Relaxed structures: Pnma CaTiO3(100) on F-43m AlSb(110)

2 cells of CaTiO3(100) on 3 of AlSb(110), with [010] along [1-1-2]; the film is strained by −0.4% and −0.9% in the plane and +0.6% along its normal. The learned potential PET-MAD placed the film on the substrate, for up to three pairs of terminations. DFT then relaxed up to 6 Å on each side of the interface, with the rest of the substrate held and the rest of the film rigid, and the same atoms of each slab alone.

The interface (33 Al, 28 Ca, 84 O, 33 Sb and 28 Ti atoms), relaxed in r2SCAN+rVV10:
206
Lattice="4.3594 6.1652 0 -8.7189 6.1652 0 0 0 56" pbc="T T F"
Sb -2.184 1.735 7.036
Sb -6.543 7.9 7.036
Sb -2.184 7.9 7.036
Al -0.007 0.486 7.846
Al -4.366 6.652 7.846
Al -0.007 6.652 7.846
Al -2.177 3.056 9.364
Al -6.537 9.221 9.364
Al -2.177 9.221 9.364
Sb -4.357 4.606 9.503
Sb 0.002 4.606 9.503
Sb -4.357 10.772 9.503
Sb -2.178 1.57 11.617
Sb -6.538 7.736 11.617
Sb -2.178 7.736 11.617
Al -0.001 0.021 11.662
Al -4.36 6.186 11.662
Al -0.001 6.186 11.662
Al -2.18 3.083 13.819
Al 2.18 3.083 13.819
Sb -4.359 4.624 13.819
Sb 0 4.624 13.819
Al -2.18 9.248 13.819
Sb -4.359 10.789 13.819
Al 0 0 15.999
Sb -2.18 1.541 15.999
Al -4.359 6.165 15.999
Al 0 6.165 15.999
Sb -6.539 7.707 15.999
Sb -2.18 7.707 15.999
Al -2.18 3.083 18.179
Al 2.18 3.083 18.179
Sb -4.359 4.624 18.179
Sb 0 4.624 18.179
Al -2.18 9.248 18.179
Sb -4.359 10.789 18.179
Al 0 0 20.358
Sb -2.18 1.541 20.358
Al -4.359 6.165 20.358
Al 0 6.165 20.358
Sb -6.539 7.707 20.358
Sb -2.18 7.707 20.358
Al -2.18 3.083 22.538
Al 2.18 3.083 22.538
Sb -4.359 4.624 22.538
Sb 0 4.624 22.538
Al -2.18 9.248 22.538
Sb -4.359 10.789 22.538
Sb -2.145 1.583 24.719
Al 0.007 6.245 24.659
Sb -6.579 7.673 24.675
Sb -2.218 7.681 24.71
Al -4.372 12.289 24.741
Al -4.401 6.126 24.755
Al -2.082 3.329 26.748
Al 2.078 3.054 26.821
Sb -4.409 10.643 26.845
Sb 0.08 4.834 26.885
Al -2.225 9.137 26.936
Sb -4.425 4.579 26.964
Sb -1.843 1.556 28.694
Sb -7.02 7.575 28.807
Al 0.098 6.615 28.912
Al -4.79 6.246 29.031
Sb -2.383 7.778 29.244
Al -4.528 11.664 29.293
O -5.626 10.426 30.034
O -1.452 2.596 30.46
O 0.701 5.972 30.456
O -5.207 5.62 30.626
Ca 0.752 3.733 30.997
O -3.809 11.688 31.05
O 0.385 8.552 31.485
Ti -6.775 6.786 31.631
Ti -4.847 9.939 31.654
Ti -2.461 3.574 31.804
O -1.26 5.022 31.82
Ti -0.289 6.818 31.83
O -5.427 8.177 31.761
Ca -3.666 6.739 31.932
Ca 2.923 6.806 31.918
Ca -1.397 9.933 31.894
O 0.742 1.726 32.569
O 2.537 4.428 32.687
O -1.746 7.466 32.837
O -3.642 4.69 32.859
O -3.526 9.574 33.054
O -1.803 2.696 33.23
O -6.143 5.904 33.166
O 0.774 6.438 33.249
Ca -1.421 5.235 34.246
O 3.352 6.488 34.215
Ca -5.841 8.366 34.156
O -1.102 9.639 34.335
Ti -0.286 2.119 34.422
O -3.956 7.038 34.367
Ti -2.49 8.349 34.428
O 0.464 3.902 34.451
Ti -4.68 5.21 34.462
Ti 1.884 5.234 34.457
Ca 0.785 8.315 34.711
Ca -3.508 11.352 34.684
O -1.435 7.181 35.541
O -7.575 7.643 35.494
O -5.761 10.249 35.514
O -3.234 4.615 35.556
O -1.398 2.537 35.934
O -3.262 9.222 35.946
O -5.766 5.634 35.977
O 1.131 6.135 35.954
Ca 0.8 3.675 36.914
Ca -3.559 6.757 36.914
O 0.422 8.565 37.048
O -3.938 11.647 37.048
Ti -2.507 3.699 37.152
Ti -6.866 6.781 37.152
Ti -0.325 6.782 37.153
Ti -4.684 9.864 37.153
O -1.076 4.999 37.258
O -5.435 8.082 37.258
Ca 2.906 6.807 37.388
Ca -1.453 9.89 37.388
O 0.762 1.763 38.303
O 2.589 4.344 38.304
O -3.597 4.846 38.303
O -1.771 7.427 38.304
O -1.772 2.803 38.737
O -6.132 5.885 38.737
O 0.765 6.386 38.736
O -3.594 9.469 38.736
Ca -1.455 5.266 39.653
Ca -5.814 8.349 39.653
O 3.284 6.541 39.785
O -1.076 9.624 39.785
Ti -0.326 2.159 39.887
Ti -4.685 5.242 39.887
Ti 1.853 5.24 39.889
Ti -2.506 8.323 39.889
O 0.422 3.941 39.994
O -3.938 7.023 39.994
Ca 0.8 8.299 40.126
Ca -3.559 11.381 40.126
O -3.242 4.596 41.039
O -1.417 7.176 41.041
O -7.601 7.678 41.039
O -5.777 10.258 41.041
O -1.419 2.554 41.473
O -5.779 5.637 41.473
O 1.118 6.137 41.477
O -3.241 9.219 41.477
Ca 0.8 3.675 42.389
Ca -3.559 6.757 42.389
O 0.422 8.565 42.523
O -3.938 11.647 42.523
Ti -2.507 3.699 42.626
Ti -6.866 6.781 42.626
Ti -0.325 6.782 42.627
Ti -4.684 9.864 42.627
O -1.076 4.999 42.733
O -5.435 8.082 42.733
Ca 2.906 6.807 42.863
Ca -1.453 9.89 42.863
O 0.762 1.763 43.778
O 2.589 4.344 43.779
O -3.597 4.846 43.778
O -1.771 7.427 43.779
O -1.785 2.794 44.215
O -6.144 5.877 44.215
O 0.768 6.402 44.215
O -3.591 9.485 44.215
Ca -1.492 5.294 45.069
Ca -5.851 8.377 45.069
O 3.277 6.547 45.285
O -1.083 9.63 45.285
Ti -0.395 2.197 45.386
Ti -4.754 5.28 45.386
Ti 1.796 5.292 45.388
Ti -2.564 8.375 45.388
O 0.444 3.926 45.455
O -3.916 7.009 45.455
Ca 0.797 8.299 45.621
Ca -3.563 11.381 45.621
O -3.207 4.509 46.458
O -1.321 7.174 46.458
O -7.566 7.591 46.458
O -5.681 10.256 46.458
O -1.319 2.587 46.964
O -5.679 5.669 46.964
O 1.12 6.032 46.965
O -3.24 9.114 46.965
Ca 0.668 3.768 47.918
Ca -3.692 6.851 47.918
Ti -2.671 3.904 48.093
Ti -0.573 6.872 48.095
Ti -7.03 6.986 48.093
Ti -4.932 9.955 48.095
O 0.767 8.322 48.242
O -3.592 11.404 48.242
Ca 2.86 6.842 48.298
Ca -1.499 9.925 48.298
O -1.132 5.041 48.407
O -5.491 8.123 48.407
O 0.48 1.692 49.016
O 2.56 4.638 49.016
O -3.88 4.775 49.016
O -1.8 7.72 49.016

The strained slab of Pnma CaTiO3(100) alone (28 Ca, 84 O and 28 Ti atoms), relaxed in r2SCAN+rVV10:
140
Lattice="4.3594 6.1652 0 -8.7189 6.1652 0 0 0 32" pbc="T T F"
O -1.202 2.648 6.871
O -5.562 5.731 6.871
O 1.089 5.888 6.871
O -3.271 8.971 6.871
O 0.405 8.565 7.479
O -3.954 11.648 7.479
Ca 0.758 3.692 7.604
Ca -3.602 6.775 7.604
O -1.443 5.249 7.682
O -5.803 8.332 7.681
Ti -2.405 3.522 7.796
Ti -6.765 6.604 7.796
Ti -0.135 6.731 7.796
Ti -4.495 9.814 7.796
Ca 2.97 6.752 7.989
Ca -1.389 9.835 7.989
O 0.608 1.761 8.915
O 2.528 4.476 8.915
O -3.751 4.844 8.915
O -1.831 7.559 8.915
O -1.87 2.904 9.428
O -6.229 5.987 9.428
O 0.625 6.432 9.429
O -3.734 9.514 9.428
Ca -1.516 5.299 10.24
Ca -5.875 8.382 10.24
O 3.207 6.584 10.446
O -1.152 9.667 10.445
Ti -0.314 2.15 10.505
Ti -4.674 5.233 10.505
Ti 1.854 5.216 10.505
Ti -2.505 8.299 10.505
O 0.366 3.97 10.586
O -3.994 7.052 10.586
Ca 0.776 8.303 10.825
Ca -3.583 11.385 10.825
O 1.078 1.554 11.66
O 2.881 4.103 11.66
O -3.282 4.636 11.66
O -1.478 7.185 11.66
O -1.474 2.585 12.119
O -5.833 5.667 12.119
O 1.058 6.163 12.12
O -3.301 9.246 12.119
Ca 0.761 3.691 13.021
Ca -3.599 6.774 13.021
O 0.382 8.581 13.155
O -3.978 11.664 13.155
Ti -2.547 3.715 13.259
Ti -6.906 6.798 13.259
Ti -0.365 6.798 13.26
Ti -4.724 9.881 13.26
O -1.115 5.016 13.365
O -5.475 8.098 13.365
Ca 2.867 6.824 13.495
Ca -1.493 9.906 13.495
O 0.723 1.78 14.41
O 2.549 4.361 14.411
O -3.637 4.862 14.41
O -1.81 7.443 14.411
O -1.812 2.819 14.844
O -6.171 5.902 14.844
O 0.726 6.403 14.844
O -3.634 9.485 14.844
Ca -1.495 5.283 15.76
Ca -5.854 8.365 15.76
O 3.244 6.558 15.892
O -1.116 9.64 15.892
Ti -0.365 2.176 15.994
Ti -4.725 5.258 15.994
Ti 1.813 5.257 15.996
Ti -2.546 8.339 15.996
O 0.382 3.957 16.101
O -3.977 7.04 16.101
Ca 0.76 8.315 16.233
Ca -3.599 11.398 16.233
O 1.078 1.529 17.146
O 2.902 4.11 17.148
O -3.281 4.612 17.146
O -1.457 7.192 17.148
O -1.459 2.571 17.581
O -5.818 5.653 17.581
O 1.079 6.153 17.584
O -3.281 9.236 17.584
Ca 0.761 3.691 18.496
Ca -3.599 6.774 18.496
O 0.382 8.581 18.63
O -3.978 11.664 18.63
Ti -2.547 3.715 18.734
Ti -6.906 6.798 18.734
Ti -0.365 6.798 18.735
Ti -4.724 9.881 18.735
O -1.115 5.016 18.84
O -5.475 8.098 18.84
Ca 2.867 6.824 18.97
Ca -1.493 9.906 18.97
O 0.723 1.78 19.885
O 2.549 4.361 19.886
O -3.637 4.862 19.885
O -1.81 7.443 19.886
O -1.824 2.811 20.322
O -6.184 5.893 20.322
O 0.728 6.418 20.323
O -3.631 9.501 20.323
Ca -1.532 5.31 21.176
Ca -5.891 8.393 21.176
O 3.237 6.563 21.392
O -1.122 9.646 21.392
Ti -0.434 2.214 21.494
Ti -4.794 5.296 21.494
Ti 1.756 5.309 21.495
Ti -2.604 8.391 21.495
O 0.404 3.943 21.562
O -3.955 7.025 21.562
Ca 0.757 8.315 21.729
Ca -3.602 11.398 21.729
O -3.247 4.525 22.565
O -1.361 7.19 22.566
O -7.606 7.608 22.565
O -5.72 10.273 22.566
O -1.359 2.603 23.072
O -5.718 5.686 23.072
O 1.08 6.048 23.073
O -3.279 9.131 23.073
Ca 0.628 3.785 24.025
Ca -3.731 6.867 24.025
Ti -2.711 3.92 24.201
Ti -0.612 6.889 24.202
Ti -7.07 7.003 24.201
Ti -4.972 9.972 24.202
O 0.727 8.338 24.349
O -3.632 11.421 24.349
Ca 2.821 6.858 24.406
Ca -1.539 9.941 24.406
O -1.172 5.057 24.514
O -5.531 8.14 24.514
O 0.44 1.709 25.123
O 2.52 4.654 25.124
O -3.919 4.792 25.123
O -1.839 7.737 25.124
